Relaxed structures: I4/mcm Cr5B3(001) on Fm-3m LiBr(100)

1 cell of Cr5B3(001) on 2 of LiBr(100), with [010] along [001]; the film is strained by +0.7% and +0.7% in the plane and −0.2% along its normal. The learned potential PET-MAD placed the film on the substrate, for up to three pairs of terminations. DFT then relaxed up to 6 Å on each side of the interface, with the rest of the substrate held and the rest of the film rigid, and the same atoms of each slab alone.

The interface (18 B, 14 Br, 30 Cr and 14 Li atoms), relaxed in r2SCAN+rVV10:
76
Lattice="3.8478 3.8478 0 -3.8478 3.8478 0 0 0 46.08" pbc="T T F"
Br -1.922 5.768 7.099
Br 1.925 5.768 7.099
Li 0.002 0.001 7.333
Li 0.002 3.849 7.333
Li -1.912 1.931 9.812
Li -1.912 5.779 9.812
Br 0.002 3.845 9.896
Br 0.002 7.692 9.896
Li 0 0 12.579
Br -1.924 1.924 12.579
Br 1.924 1.924 12.579
Li 0 3.848 12.579
Br 0 0 15.3
Li -1.924 1.924 15.3
Li 1.924 1.924 15.3
Br 0 3.848 15.3
Li 0 0 18.02
Br -1.924 1.924 18.02
Br 1.924 1.924 18.02
Li 0 3.848 18.02
Li -1.925 5.77 20.663
Li 1.923 5.77 20.663
Br 0.001 3.845 20.755
Br 0.001 7.693 20.755
Br -1.921 5.764 23.433
Br 1.927 5.764 23.433
Li 0.004 3.837 23.62
Li 0.004 7.687 23.619
Cr 0.628 1.912 25.786
Cr -1.919 3.214 25.786
Cr 1.929 4.459 25.786
Cr -0.618 5.761 25.786
Cr 0.005 3.837 27.028
Cr 0.005 7.684 27.029
B -1.011 1.913 27.111
B 1.929 2.821 27.111
B -1.919 4.852 27.111
B 1.021 5.76 27.111
Cr 0.607 1.913 28.563
Cr -1.919 3.234 28.563
Cr 1.929 4.439 28.563
Cr -0.597 5.76 28.563
B 0.005 3.837 29.556
B 0.005 7.684 29.556
Cr -0.599 1.913 30.588
Cr 1.929 3.232 30.588
Cr -1.919 4.44 30.589
Cr 0.609 5.76 30.59
B 1.022 1.912 32.024
B -1.919 2.82 32.024
Cr 0.005 3.837 32.024
B 1.93 4.853 32.024
B -1.012 5.762 32.025
Cr 0.004 7.684 32.024
Cr -0.598 1.913 33.46
Cr 1.928 3.232 33.46
Cr -1.919 4.44 33.459
Cr 0.61 5.761 33.46
B 0.004 3.837 34.477
B 0.005 7.684 34.477
Cr 0.609 1.913 35.496
Cr -1.919 3.232 35.495
Cr 1.928 4.441 35.497
Cr -0.601 5.762 35.496
Cr 0.004 3.837 36.835
Cr 0.004 7.685 36.836
B -1.033 1.913 36.986
B 1.928 2.799 36.986
B -1.92 4.873 36.986
B 1.042 5.761 36.986
Cr 0.536 1.914 38.387
Cr -1.919 3.305 38.389
Cr 1.929 4.369 38.387
Cr -0.528 5.761 38.387
B 0.005 3.837 38.986
B 0.005 7.684 38.987

The strained slab of I4/mcm Cr5B3(001) alone (18 B and 30 Cr atoms), relaxed in r2SCAN+rVV10:
48
Lattice="3.8478 3.8478 0 -3.8478 3.8478 0 0 0 26.88" pbc="T T F"
Cr 0.576 1.912 6.847
Cr -1.919 3.265 6.847
Cr 1.929 4.407 6.847
Cr -0.566 5.76 6.847
Cr 0.005 3.836 8.107
Cr 0.005 7.684 8.107
B -1.025 1.912 8.166
B 1.929 2.806 8.166
B -1.919 4.866 8.166
B 1.035 5.76 8.166
Cr 0.61 1.912 9.626
Cr -1.919 3.231 9.626
Cr 1.929 4.442 9.626
Cr -0.6 5.76 9.626
B 0.005 3.837 10.624
B 0.005 7.684 10.624
Cr -0.599 1.913 11.652
Cr 1.929 3.232 11.652
Cr -1.919 4.44 11.653
Cr 0.609 5.76 11.653
B 1.022 1.912 13.088
B -1.919 2.82 13.088
Cr 0.005 3.837 13.088
B 1.93 4.852 13.088
B -1.012 5.761 13.088
Cr 0.004 7.684 13.088
Cr -0.598 1.912 14.523
Cr 1.928 3.232 14.523
Cr -1.919 4.44 14.523
Cr 0.61 5.761 14.523
B 0.004 3.837 15.54
B 0.005 7.684 15.541
Cr 0.609 1.913 16.56
Cr -1.919 3.232 16.559
Cr 1.928 4.441 16.56
Cr -0.601 5.762 16.56
Cr 0.004 3.837 17.899
Cr 0.004 7.685 17.899
B -1.033 1.913 18.049
B 1.928 2.799 18.05
B -1.92 4.872 18.05
B 1.042 5.76 18.049
Cr 0.536 1.914 19.451
Cr -1.919 3.304 19.453
Cr 1.929 4.369 19.451
Cr -0.528 5.76 19.451
B 0.005 3.837 20.05
B 0.005 7.684 20.05

The interface (18 B, 14 Br, 30 Cr and 14 Li atoms), relaxed in r2SCAN+rVV10:
76
Lattice="3.8478 3.8478 0 -3.8478 3.8478 0 0 0 46.08" pbc="T T F"
Br -1.922 5.768 6.953
Br 1.925 5.768 6.953
Li 0.002 0.001 7.188
Li 0.002 3.849 7.188
Li -1.912 1.931 9.667
Li -1.912 5.779 9.667
Br 0.002 3.845 9.751
Br 0.002 7.692 9.751
Li 0 0 12.434
Br -1.924 1.924 12.434
Br 1.924 1.924 12.434
Li 0 3.848 12.434
Br 0 0 15.154
Li -1.924 1.924 15.154
Li 1.924 1.924 15.154
Br 0 3.848 15.154
Li 0 0 17.875
Br -1.924 1.924 17.875
Br 1.924 1.924 17.875
Li 0 3.848 17.875
Br -0.001 3.848 20.539
Li 1.921 1.922 20.568
Li 1.925 5.769 20.568
Br -0.001 7.691 20.604
Li 0.001 3.846 23.144
Br -1.923 1.926 23.303
Br 1.924 1.926 23.303
Li 0.001 0.003 23.58
B 0.003 3.852 25.341
Cr 0.609 1.966 25.908
Cr -1.882 3.248 25.908
Cr 1.889 4.457 25.908
Cr -0.601 5.738 25.909
Cr 0.004 0.005 27.242
B -1.018 1.926 27.254
B 1.93 2.831 27.254
B -1.923 4.874 27.254
B 1.025 5.779 27.255
Cr 0.003 3.852 27.388
Cr 0.619 1.912 28.734
Cr -1.937 3.237 28.734
Cr 1.944 4.467 28.734
Cr -0.611 5.793 28.734
B 0.004 3.853 29.73
B 0.004 0.004 29.756
Cr -0.6 1.929 30.763
Cr 1.928 3.248 30.763
Cr -1.921 4.456 30.763
Cr 0.608 5.776 30.764
Cr 0.003 0.005 32.199
B 1.021 1.928 32.199
B -1.921 2.836 32.199
Cr 0.004 3.853 32.199
B 1.928 4.868 32.199
B -1.013 5.777 32.199
Cr -0.599 1.928 33.634
Cr 1.927 3.248 33.634
Cr -1.92 4.456 33.634
Cr 0.609 5.777 33.634
B 0.004 0.005 34.637
B 0.004 3.852 34.647
Cr 0.607 1.92 35.659
Cr -1.928 3.248 35.657
Cr 1.935 4.456 35.658
Cr -0.601 5.786 35.658
Cr 0.003 3.853 37.034
B -1.029 1.923 37.126
B 1.933 2.82 37.125
B -1.925 4.883 37.125
B 1.034 5.78 37.126
Cr 0.004 0.005 37.178
Cr 0.577 1.979 38.481
Cr -1.874 3.277 38.482
Cr 1.88 4.424 38.48
Cr -0.574 5.727 38.482
B 0.003 3.853 39.188

The strained slab of I4/mcm Cr5B3(001) alone (18 B and 30 Cr atoms), relaxed in r2SCAN+rVV10:
48
Lattice="3.8478 3.8478 0 -3.8478 3.8478 0 0 0 28" pbc="T T F"
B 0.004 3.854 6.979
Cr 0.556 1.974 7.722
Cr -1.877 3.301 7.722
Cr 1.883 4.406 7.722
Cr -0.549 5.734 7.722
Cr 0.004 0.006 9.069
B -1.03 1.925 9.053
B 1.932 2.82 9.053
Cr 0.004 3.854 9.132
B -1.925 4.887 9.053
B 1.037 5.782 9.053
Cr 0.621 1.918 10.539
Cr -1.933 3.236 10.539
Cr 1.94 4.471 10.539
Cr -0.614 5.79 10.539
B 0.004 3.854 11.531
B 0.003 0.006 11.556
Cr -0.6 1.931 12.564
Cr 1.928 3.249 12.564
Cr -1.921 4.457 12.565
Cr 0.608 5.778 12.565
Cr 0.003 0.006 14
B 1.021 1.929 14
B -1.921 2.837 14
Cr 0.004 3.855 14
B 1.928 4.87 14
B -1.013 5.779 14
Cr -0.599 1.93 15.435
Cr 1.927 3.249 15.435
Cr -1.92 4.457 15.435
Cr 0.609 5.778 15.435
B 0.004 0.006 16.438
B 0.004 3.853 16.448
Cr 0.607 1.922 17.46
Cr -1.928 3.25 17.458
Cr 1.935 4.457 17.459
Cr -0.6 5.787 17.459
Cr 0.003 3.854 18.835
B -1.029 1.925 18.927
B 1.933 2.822 18.926
B -1.925 4.884 18.926
B 1.034 5.782 18.927
Cr 0.004 0.007 18.98
Cr 0.577 1.981 20.282
Cr -1.874 3.279 20.284
Cr 1.88 4.426 20.282
Cr -0.574 5.729 20.283
B 0.003 3.855 20.99

The interface (18 B, 14 Br, 30 Cr and 14 Li atoms), relaxed in r2SCAN+rVV10:
76
Lattice="3.8478 3.8478 0 -3.8478 3.8478 0 0 0 44.8" pbc="T T F"
Br -1.922 5.768 6.557
Br 1.925 5.768 6.557
Li 0.002 0.001 6.792
Li 0.002 3.849 6.792
Li -1.912 1.931 9.271
Li -1.912 5.779 9.271
Br 0.002 3.845 9.354
Br 0.002 7.692 9.354
Li 0 0 12.037
Br -1.924 1.924 12.037
Br 1.924 1.924 12.037
Li 0 3.848 12.037
Br 0 0 14.758
Li -1.924 1.924 14.758
Li 1.924 1.924 14.758
Br 0 3.848 14.758
Li 0 0 17.479
Br -1.924 1.924 17.479
Br 1.924 1.924 17.479
Li 0 3.848 17.479
Br 0.003 0.004 20.154
Li -1.92 1.928 20.175
Li 1.926 1.93 20.175
Br 0.002 3.853 20.154
Li 0.006 0.007 22.835
Br -1.917 1.93 22.842
Br 1.927 1.935 22.842
Li 0.003 3.857 22.835
B 0.014 0.018 25.249
B 0.014 3.865 25.249
Cr 0.575 1.942 25.825
Cr -1.91 3.306 25.826
Cr 1.938 4.426 25.825
Cr -0.546 5.79 25.826
B -1.015 1.942 27.199
B 1.938 2.836 27.199
B -1.909 4.896 27.2
B 1.045 5.79 27.2
Cr 0.014 0.018 27.335
Cr 0.015 3.866 27.335
Cr 0.639 1.942 28.69
Cr -1.909 3.242 28.69
Cr 1.939 4.49 28.69
Cr -0.61 5.79 28.691
B 0.015 0.018 29.71
B 0.015 3.866 29.71
Cr -0.589 1.943 30.718
Cr 1.939 3.262 30.719
Cr -1.91 4.47 30.719
Cr 0.619 5.79 30.72
Cr 0.014 0.018 32.154
B 1.032 1.941 32.154
B -1.909 2.849 32.154
Cr 0.015 3.867 32.154
B 1.94 4.882 32.154
B -1.002 5.791 32.155
Cr -0.588 1.942 33.59
Cr 1.938 3.262 33.59
Cr -1.909 4.47 33.589
Cr 0.62 5.79 33.59
B 0.015 0.018 34.602
B 0.015 3.865 34.602
Cr 0.617 1.942 35.608
Cr -1.909 3.264 35.607
Cr 1.938 4.469 35.607
Cr -0.586 5.79 35.608
Cr 0.018 0.02 37.139
B -1.017 1.942 37.073
B 1.94 2.836 37.068
Cr 0.015 3.866 37.139
B -1.907 4.897 37.071
B 1.046 5.789 37.069
Cr 0.612 1.944 38.411
Cr -1.914 3.269 38.411
Cr 1.935 4.459 38.41
Cr -0.583 5.794 38.411

The strained slab of I4/mcm Cr5B3(001) alone (18 B and 30 Cr atoms), relaxed in r2SCAN+rVV10:
48
Lattice="3.8478 3.8478 0 -3.8478 3.8478 0 0 0 26.88" pbc="T T F"
B 0.013 0.02 6.817
B 0.013 3.868 6.817
Cr 0.544 1.944 7.464
Cr -1.911 3.338 7.464
Cr 1.937 4.398 7.464
Cr -0.517 5.792 7.464
B -1.021 1.944 8.834
B 1.937 2.834 8.834
B -1.911 4.903 8.834
B 1.048 5.792 8.834
Cr 0.013 0.02 8.971
Cr 0.013 3.868 8.971
Cr 0.636 1.944 10.325
Cr -1.911 3.246 10.325
Cr 1.937 4.491 10.325
Cr -0.609 5.792 10.325
B 0.013 0.02 11.345
B 0.013 3.869 11.345
Cr -0.591 1.945 12.355
Cr 1.937 3.264 12.355
Cr -1.911 4.472 12.355
Cr 0.618 5.792 12.356
Cr 0.013 0.021 13.791
B 1.03 1.944 13.791
B -1.911 2.852 13.791
Cr 0.014 3.869 13.791
B 1.938 4.884 13.791
B -1.003 5.793 13.791
Cr -0.59 1.944 15.226
Cr 1.936 3.264 15.226
Cr -1.91 4.472 15.226
Cr 0.619 5.793 15.226
B 0.014 0.021 16.238
B 0.014 3.868 16.238
Cr 0.615 1.944 17.244
Cr -1.91 3.267 17.243
Cr 1.937 4.471 17.243
Cr -0.588 5.793 17.244
B -1.018 1.944 18.709
B 1.938 2.839 18.704
B -1.909 4.899 18.707
B 1.044 5.791 18.706
Cr 0.017 0.022 18.775
Cr 0.014 3.868 18.775
Cr 0.611 1.946 20.047
Cr -1.916 3.271 20.047
Cr 1.934 4.461 20.047
Cr -0.584 5.796 20.047
